Relaxed surfaces of La29Se3As24Te4 (C2/m)

Miller indices refer to the conventional cell with roughly a = 79.0 Å, b = 4.4 Å, c = 10.7 Å, beta = 94.9°. A slab's termination, or an adsorbate's site, needn't be the most stable one. Unless it was free, the lattice is the bulk crystal's, which may come from another functional.

A (110) slab (72 As, 87 La, 9 Se and 12 Te atoms), relaxed in r2SCAN+rVV10 with the first 90 atoms held:
180
Lattice="10.7373 0 0 -3.6028 39.4798 0 0 0 30.6346" pbc="T T F"
Te 1.694 20.009 12.059
La -0.079 22.712 12.209
Te 5.431 22.68 12.208
La 3.544 25.34 12.356
As -1.745 25.37 12.357
As 1.803 27.847 12.496
La 7.167 27.839 12.495
La 0.001 30.342 12.635
As 5.375 30.357 12.635
La 3.575 32.842 12.774
As -1.791 32.865 12.775
La 7.141 35.341 12.913
As 1.778 35.393 12.916
La -0.078 37.819 13.051
As 5.328 37.874 13.054
As 1.806 0.873 13.193
La 7.213 0.927 13.196
La -0.006 3.405 13.334
As 5.357 3.353 13.331
La 3.559 5.904 13.473
As 8.925 5.881 13.472
As 1.76 8.389 13.612
La 7.134 8.404 13.612
La -0.032 10.907 13.752
As 5.332 10.899 13.751
La 3.591 13.406 13.891
As 8.879 13.376 13.89
La 7.213 16.034 14.038
Te 1.704 16.066 14.04
Te 5.44 18.737 14.188
La 3.476 21.29 14.331
Se -1.731 21.689 14.353
As 1.837 23.898 14.476
La 7.299 23.992 14.481
La 0.043 26.452 14.618
As 5.379 26.46 14.619
As -1.771 28.973 14.759
La 3.597 28.974 14.759
As 1.796 31.488 14.899
La 7.167 31.468 14.898
La -0.006 33.967 15.037
As 5.367 33.991 15.039
La 3.591 36.448 15.176
As -1.794 36.5 15.178
Se 1.766 38.991 15.317
La 7.135 38.991 15.317
As 8.929 2.002 15.456
La 3.543 2.054 15.459
As 1.767 4.511 15.596
La 7.14 4.534 15.597
La -0.032 7.033 15.737
As 5.339 7.013 15.736
La 3.538 9.527 15.876
As 8.905 9.529 15.876
As 1.756 12.041 16.016
La 7.092 12.05 16.016
La -0.164 14.51 16.153
As 5.297 14.603 16.159
Se 8.866 16.813 16.282
La 3.659 17.211 16.304
Te 1.694 19.764 16.446
Te 5.431 22.435 16.595
La -0.079 22.468 16.597
As -1.745 25.125 16.745
La 3.544 25.096 16.743
As 1.803 27.603 16.883
La 7.167 27.594 16.883
La 0.001 30.098 17.022
As 5.375 30.112 17.023
As -1.791 32.62 17.163
La 3.575 32.597 17.162
As 1.778 35.149 17.304
La 7.141 35.097 17.301
La -0.078 37.575 17.439
As 5.328 37.629 17.442
As 1.806 0.628 17.58
La 7.213 0.682 17.583
As 5.357 3.108 17.718
La -0.006 3.16 17.721
As 8.925 5.637 17.859
La 3.559 5.66 17.861
As 1.76 8.145 17.999
La 7.134 8.159 18
La -0.032 10.663 18.14
As 5.332 10.654 18.139
As 8.879 13.132 18.277
La 3.591 13.161 18.279
Te 1.704 15.822 18.427
La 7.213 15.789 18.425
Te 5.44 18.492 18.576
Te 5.314 23.104 7.686
La 3.49 25.65 8.237
As 1.743 28.091 8.317
La -0.028 30.549 8.518
As -1.815 33.111 8.584
La 7.159 35.575 8.787
As 5.312 38.119 8.858
La 7.189 1.137 9.058
As 5.364 3.567 9.133
La 3.553 6.118 9.339
Te 5.041 18.542 9.327
Se -1.022 23.715 9.342
As 1.765 8.598 9.412
La -0.033 11.08 9.608
As 8.851 13.55 9.632
La 7.13 16.037 9.806
La 3.648 21.545 9.828
La 7.08 24.341 10.032
As 2.116 24.033 10.185
La 0.015 26.525 10.195
As 5.315 26.768 10.248
As -1.749 29.19 10.403
La 3.465 29.188 10.454
As 1.739 31.731 10.537
La 7.246 31.728 10.589
La -0.085 34.168 10.722
As 5.4 34.24 10.672
As -1.823 36.749 10.815
La 3.682 36.718 10.876
Se 1.8 39.237 10.962
La 7.055 39.184 11.01
As 8.897 2.242 11.09
La 3.62 2.335 11.163
As 1.804 4.754 11.227
La 7.055 4.726 11.288
As 5.309 7.239 11.36
La 0.045 7.298 11.433
As 8.945 9.776 11.515
La 3.468 9.707 11.557
As 1.729 12.251 11.635
La 7.174 12.287 11.71
La -0.17 14.649 11.744
As 5.366 14.89 11.821
Se 8.874 17.043 11.755
La 3.732 17.462 11.896
La 3.403 21.039 18.739
As 1.769 23.611 18.814
Se -1.74 21.459 18.879
La 7.304 23.852 18.891
La -0.04 26.214 18.925
As 5.406 26.25 19
As -1.81 28.725 19.12
La 3.666 28.795 19.078
La 7.089 31.203 19.201
As 1.825 31.262 19.275
La 0.079 33.776 19.347
As 5.331 33.747 19.408
La 3.515 36.167 19.471
As -1.762 36.259 19.545
La -3.523 38.797 19.625
Se 1.732 38.744 19.672
La 3.452 1.784 19.759
As 8.958 1.753 19.82
La 7.22 4.334 19.913
As 1.735 4.261 19.963
La -0.112 6.774 20.046
As 5.395 6.771 20.098
La 3.67 9.313 20.18
As 8.884 9.312 20.232
As 1.82 11.733 20.387
La 7.12 11.977 20.439
As 5.019 14.468 20.45
La 0.054 14.161 20.603
La 3.486 16.957 20.807
La 0.004 22.465 20.828
As -1.717 24.952 21.002
La 7.168 27.422 21.027
As 5.369 29.903 21.222
Se 8.157 14.787 21.293
Te 2.094 19.96 21.307
La 3.582 32.384 21.296
As 1.771 34.935 21.501
La -0.054 37.365 21.576
As 1.823 0.383 21.777
La -0.025 2.927 21.847
As 8.949 5.39 22.051
La 7.162 7.952 22.117
As 5.392 10.41 22.318
La 3.644 12.852 22.398
Te 1.821 15.397 22.949

A (31-3) slab (96 As, 116 La, 12 Se and 16 Te atoms), relaxed in r2SCAN+rVV10 with the first 97 atoms held:
240
Lattice="17.0025 0 0 -7.3861 39.4423 0 0 0 28.2898" pbc="T T F"
La 10.138 23.169 11.899
Se 7.391 22.271 12.036
As -3.95 24.482 11.952
La 10.084 15.202 12.109
Te 12.968 16.639 12.12
Te 1.732 19.317 12.15
As 7.311 13.947 12.227
La -1.097 17.912 12.205
As 1.664 11.468 12.338
La 4.479 12.742 12.271
As 13.003 8.956 12.431
La -1.173 10.217 12.378
As 7.34 6.446 12.524
La 10.168 7.722 12.472
La 15.833 2.737 12.642
As 1.679 3.916 12.62
La 4.509 5.22 12.57
As 13.032 1.434 12.728
La 10.188 0.193 12.758
As -0.042 38.394 12.788
La 8.481 34.608 12.947
As -5.692 35.912 12.897
La -2.843 37.09 12.874
La 2.822 32.106 13.045
As 5.65 33.382 12.993
La -2.839 29.61 13.139
As -0.013 30.872 13.086
La 8.511 27.086 13.245
As 11.326 28.36 13.178
La -2.916 21.916 13.312
As 5.679 25.881 13.289
Te 11.258 20.511 13.367
Te 0.022 23.189 13.396
La 2.906 24.626 13.407
Se 5.599 17.557 13.48
As -0.062 15.346 13.565
La 2.852 16.658 13.617
La 8.464 11.525 13.728
As 11.297 12.782 13.683
La 14.159 14.027 13.675
La 2.801 9.019 13.821
As 5.624 10.267 13.764
La 14.139 6.517 13.912
As -0.036 7.75 13.861
As 5.639 2.734 14.043
La 8.481 4.016 14.009
As 11.304 5.245 13.954
Se -0.017 0.241 14.145
La 2.851 1.537 14.142
La 6.731 38.387 14.148
As 3.944 37.19 14.246
As -1.721 34.679 14.336
La 1.102 35.908 14.281
As 9.618 32.174 14.429
La -4.557 33.407 14.378
As 3.959 29.657 14.526
La 6.781 30.905 14.469
La -4.576 25.897 14.615
As -1.714 27.142 14.607
La 1.119 28.399 14.562
La 6.731 23.266 14.673
As 9.645 24.578 14.725
Se 3.984 22.367 14.81
La 6.677 15.298 14.883
Te 9.56 16.736 14.894
Te -1.675 19.413 14.923
La 1.071 12.838 15.044
As 3.904 14.043 15.001
La 12.499 18.008 14.978
As -1.744 11.564 15.112
La 6.76 7.818 15.245
As 9.596 9.052 15.204
La 12.422 10.314 15.151
La 1.102 5.317 15.343
As 3.933 6.542 15.297
La 12.426 2.834 15.415
As 15.274 4.012 15.393
La 6.781 0.289 15.532
As 9.625 1.53 15.502
La -6.25 37.187 15.648
As -3.45 38.49 15.562
La 5.074 34.704 15.72
As 7.904 36.008 15.67
La -0.585 32.203 15.818
As 2.243 33.478 15.766
La 10.756 29.707 15.912
As -3.42 30.968 15.859
La 5.104 27.182 16.019
As 7.919 28.456 15.952
Te 7.851 20.607 16.14
La 10.679 22.012 16.085
As 2.272 25.977 16.063
Te -3.385 23.285 16.169
La -0.501 24.722 16.181
As 13.533 15.442 16.338
Se 2.192 17.653 16.253
La -0.556 16.755 16.391
Se 12.072 16.427 7.097
La 9.417 16.095 8.026
Te 2.315 20.389 8.005
As 6.583 14.945 8.187
As 12.461 9.942 8.311
La -1.712 11.187 8.34
As 1.063 12.47 8.265
La 3.879 13.715 8.27
As 6.808 7.414 8.394
La 9.674 8.656 8.424
As 1.207 4.893 8.5
La 4.041 6.128 8.528
As 12.639 2.426 8.6
La 15.462 3.642 8.627
La 10.075 1.289 8.685
La 13.295 15.198 9.252
Te -0.744 16.54 9.26
La 2.072 17.774 9.415
As 10.57 13.837 9.536
As 4.97 11.402 9.616
La 7.778 12.642 9.573
As -0.642 8.888 9.707
La 2.162 10.177 9.707
As 10.726 6.356 9.794
La 13.532 7.677 9.81
As 5.106 3.764 9.883
La 7.893 5.169 9.924
As 16.47 1.27 9.999
La 2.247 2.622 10.024
As 3.321 38.259 9.984
La 13.637 0.067 10.143
As -2.281 35.704 10.245
Te 3.339 24.004 10.271
As 9.09 33.192 10.346
La 0.492 36.861 10.293
La 1.019 21.77 10.413
As 3.434 30.702 10.447
La -5.09 34.384 10.371
Se 8.965 17.441 10.495
As -2.245 28.19 10.54
La 6.273 31.878 10.468
Te -1.912 20.63 10.618
As 9.2 25.658 10.64
La 0.61 29.403 10.554
As 3.315 15.32 10.726
La 6.411 24.533 10.706
La -5.001 26.838 10.652
As -2.361 12.735 10.799
La 0.484 13.931 10.82
La 6.248 16.427 10.823
As 9.014 10.134 10.903
La 11.834 11.431 10.865
As 3.376 7.618 11
La 6.183 8.916 10.954
As 9.046 2.557 11.112
As 14.737 5.112 11.088
La 0.549 6.407 11.054
La 11.911 3.924 11.195
Se 3.351 0.138 11.412
La 6.177 1.452 11.45
As 7.347 37.108 11.502
La -6.909 38.341 11.514
As 1.662 34.629 11.598
La 4.472 35.892 11.638
As -4.017 32.111 11.711
La -1.208 33.372 11.732
As 7.324 29.576 11.807
La 10.136 30.876 11.815
As 1.621 27.146 11.942
La 4.456 28.362 11.893
La -1.171 25.885 11.971
As 7.962 12.779 16.343
La 10.753 14.041 16.32
La 5.126 11.564 16.398
La -0.56 9.048 16.477
As 2.259 10.351 16.473
La 10.757 6.53 16.576
As 13.596 7.824 16.561
La 5.138 4.057 16.683
As 7.92 5.267 16.66
Se 13.648 0.341 16.85
La 16.496 1.587 16.788
As 2.229 2.812 16.766
La -2.32 36.026 17.141
As 0.51 37.306 17.065
La 3.339 38.561 17.09
La 9.039 33.521 17.242
As -5.152 34.804 17.182
La 3.401 31.008 17.333
As 6.217 32.287 17.275
La -2.251 28.493 17.426
As 0.571 29.783 17.377
La 3.335 23.497 17.467
La 9.099 25.993 17.47
As -5.057 27.186 17.487
La -2.42 13.085 17.639
As 0.383 14.268 17.648
La 3.172 15.391 17.585
As 6.268 24.603 17.561
La 8.973 10.52 17.735
As 11.829 11.74 17.749
Te 11.496 19.294 17.671
La 3.31 8.05 17.821
As 6.152 9.234 17.84
Se 0.617 22.481 17.791
La 14.664 5.55 17.917
As 0.513 6.749 17.936
La 8.563 18.154 17.878
As 11.936 4.261 18.001
Te 6.244 15.92 18.017
La 9.157 2.92 18.12
La 3.366 0.416 18.173
As 6.184 1.704 18.194
La 7.332 37.303 18.287
As -6.889 38.652 18.272
La 1.696 34.762 18.38
As 4.512 36.085 18.381
La -3.946 32.252 18.485
As -1.133 33.551 18.489
La 7.423 29.746 18.585
As 10.23 31.031 18.58
La 1.806 27.283 18.719
As 4.616 28.517 18.673
As -0.987 26.084 18.753
La 7.51 22.151 18.876
Te 10.327 23.382 19.028
La -3.712 24.726 19.039
La -0.283 38.768 19.544
Se 9.793 0.42 19.58
La -5.83 36.307 19.663
As -3.048 37.5 19.669
La 5.559 33.78 19.763
As 8.392 35.023 19.776
La 11.298 28.736 19.95
La -0.085 31.264 19.865
As 2.775 32.491 19.881
La 5.705 26.208 20.02
As 8.523 27.447 20.023
As -2.878 29.975 19.973
As 3.001 24.976 20.101
Te 7.265 19.535 20.283
La 0.166 23.825 20.262
Se -2.489 23.487 21.186
